Relaxed structures from a DFT study of these cases:
- bulk tetragonal (P4mm) BaTiO3; stress-free
- bulk fcc Au; stress-free
- a shorted capacitor of tetragonal (P4mm) BaTiO3 (001) between Au(001) electrodes; 16 cation planes thick, ending in TiO2 below and BaO above, fcc Au strained to fit the film, abrupt single-domain model

They can include metastable forms, forms that only their symmetry keeps from distorting, and reference structures, such as a clean host or a free molecule. Many lattices were held, and may come from another functional. Learned potentials proposed many of the starting structures, and made any amorphous part.

A periodic stack of film and electrode (10 Au, 8 Ba, 24 O and 8 Ti atoms), relaxed in r2SCAN+rVV10 with its third lattice vector free:
50
Lattice="3.9652 0 0 0 3.9652 0 0 1.9826 44.8068" pbc="T T T"
O 0 1.983 1.886
O 1.983 3.965 1.887
Ti 1.983 1.983 2.04
O 1.983 1.983 3.869
Ba 0 3.965 3.995
O 0 1.983 5.951
O 1.983 3.965 5.951
Ti 1.983 1.983 6.098
O 1.983 1.983 7.93
Ba 0 3.965 8.061
O 0 1.983 10.014
O 1.983 3.965 10.014
Ti 1.983 1.983 10.16
O 1.983 1.983 11.992
Ba 0 3.965 12.123
O 0 1.983 14.076
O 1.983 3.965 14.076
Ti 1.983 1.983 14.222
O 1.983 1.983 16.054
Ba 0 3.965 16.185
O 0 1.983 18.138
O 1.983 3.965 18.138
Ti 1.983 1.983 18.284
O 1.983 1.983 20.116
Ba 0 3.965 20.248
O 0 1.983 22.203
O 1.983 3.965 22.203
Ti 1.983 1.983 22.347
O 1.983 1.983 24.175
Ba 0 3.965 24.314
O 0 1.983 26.298
O 1.983 3.965 26.298
Ti 1.983 1.983 26.432
O 1.983 1.983 28.228
Ba 0 3.965 28.392
Au 1.983 1.983 31.525
Au 0 3.965 31.652
Au 0 1.983 33.792
Au 1.983 3.965 33.798
Au 1.983 1.983 35.957
Au 0 3.965 35.959
Au 0 1.983 38.133
Au 1.983 3.965 38.153
Au 1.983 1.983 40.287
Au 0 3.965 40.287
O 1.983 1.983 42.683
O 0 3.965 42.67
Ti 1.983 3.965 42.812
O 1.983 3.965 44.616
Ba 0 1.983 44.71

A periodic stack of film and electrode (10 Au, 8 Ba, 24 O and 8 Ti atoms), relaxed in r2SCAN+rVV10 with its third lattice vector free:
50
Lattice="3.9652 0 0 0 3.9652 0 0 -1.9826 44.8068" pbc="T T T"
Ba 0 0 0.067
O 1.983 1.983 0.234
Ti 1.983 1.983 2.03
O 1.983 0 2.165
O 0 1.983 2.164
Ba 0 0 4.15
O 1.983 1.983 4.288
Ti 1.983 1.983 6.118
O 1.983 0 6.261
O 0 1.983 6.261
Ba 0 0 8.217
O 1.983 1.983 8.349
Ti 1.983 1.983 10.181
O 1.983 0 10.326
O 0 1.983 10.326
Ba 0 0 12.278
O 1.983 1.983 12.409
Ti 1.983 1.983 14.241
O 1.983 0 14.386
O 0 1.983 14.386
Ba 0 0 16.337
O 1.983 1.983 16.468
Ti 1.983 1.983 18.3
O 1.983 0 18.445
O 0 1.983 18.445
Ba 0 0 20.397
O 1.983 1.983 20.526
Ti 1.983 1.983 22.358
O 1.983 0 22.504
O 0 1.983 22.504
Ba 0 0 24.458
O 1.983 1.983 24.584
Ti 1.983 1.983 26.412
O 1.983 0 26.565
O 0 1.983 26.566
Ba 0 0 28.545
O 1.983 1.983 28.639
Ti 1.983 1.983 30.443
O 1.983 0 30.569
O 0 1.983 30.582
Au 1.983 0 32.959
Au 0 1.983 32.959
Au 0 0 35.114
Au 1.983 1.983 35.084
Au 1.983 0 37.291
Au 0 1.983 37.287
Au 0 0 39.457
Au 1.983 1.983 39.451
Au 0 1.983 41.602
Au 1.983 0 41.719
